Relaxed surfaces of SiTeSc2 (I41/amd)

Miller indices refer to the conventional cell with roughly a = 5.6 Å, c = 11.6 Å. A slab's termination, or an adsorbate's site, needn't be the most stable one. Unless it was free, the lattice is the bulk crystal's, which may come from another functional.

A (100) slab (16 Sc, 8 Si and 8 Te atoms), relaxed in r2SCAN:
32
Lattice="5.6978 0 0 0 11.4396 0 0 0 23.4467" pbc="T T F"
Te 0 5.716 7.125
Te 2.849 8.584 7.125
Si 0 0.036 7.522
Si 2.849 2.824 7.522
Sc 2.849 0.15 7.557
Sc 0 2.709 7.557
Sc 2.849 5.485 7.707
Sc 0 8.815 7.707
Sc 0 5.88 10.155
Sc 2.849 8.42 10.155
Sc 2.849 3.015 10.29
Si 2.849 5.734 10.329
Si 0 8.566 10.329
Sc 0 11.284 10.29
Te 0 2.87 10.397
Te 2.849 11.429 10.397
Si 0 0.014 13.118
Si 2.849 2.846 13.118
Te 0 5.709 13.05
Te 2.849 8.59 13.05
Sc 2.849 5.564 13.156
Sc 0 8.735 13.156
Sc 2.849 0.16 13.292
Sc 0 2.7 13.292
Sc 2.849 3.095 15.74
Sc 0 11.205 15.74
Si 2.849 5.756 15.925
Sc 0 5.87 15.889
Sc 2.849 8.429 15.889
Si 0 8.543 15.925
Te 0 2.864 16.322
Te 2.849 11.436 16.322

A (001) slab (12 Sc, 6 Si and 6 Te atoms), relaxed in r2SCAN:
24
Lattice="5.6978 0 0 0 5.6978 0 0 0 29.5489" pbc="T T F"
Te 0 0 7.295
Si 2.849 2.849 7.62
Sc 0 2.849 7.693
Sc 2.849 0 7.858
Sc 2.849 2.849 10.294
Si 2.849 0 10.493
Sc 0 0 10.589
Te 0 2.849 10.556
Sc 2.849 0 13.167
Si 0 0 13.294
Te 2.849 2.849 13.344
Sc 0 2.849 13.574
Sc 0 0 15.974
Te 2.849 0 16.205
Si 0 2.849 16.255
Sc 2.849 2.849 16.381
Te 0 0 18.993
Sc 0 2.849 18.96
Si 2.849 2.849 19.055
Sc 2.849 0 19.255
Sc 2.849 2.849 21.691
Sc 0 0 21.856
Si 2.849 0 21.929
Te 0 2.849 22.254

A (101) slab (12 Sc, 6 Si and 6 Te atoms), relaxed in r2SCAN:
24
Lattice="5.6978 0 0 -2.8489 6.39 0 0 0 28.9255" pbc="T T F"
Te 0 1.463 7.163
Sc 2.849 1.505 7.867
Sc 0 3.905 8.835
Si 2.849 3.867 8.841
Sc 2.849 6.333 9.775
Si 0 6.351 9.995
Sc 2.849 2.401 11.248
Te 0 2.572 11.317
Te 2.849 5.179 12.478
Sc 0 5.276 12.666
Si 2.849 1.307 13.841
Sc 0 1.428 13.939
Sc 2.849 3.751 14.986
Si 0 3.872 15.084
Sc 0 6.293 16.26
Te 0 0 16.447
Te 2.849 2.607 17.609
Sc 0 2.778 17.677
Si 0 5.218 18.93
Sc 2.849 5.236 19.15
Si 0 1.312 20.085
Sc 2.849 1.274 20.091
Sc 0 3.674 21.058
Te 2.849 3.716 21.762
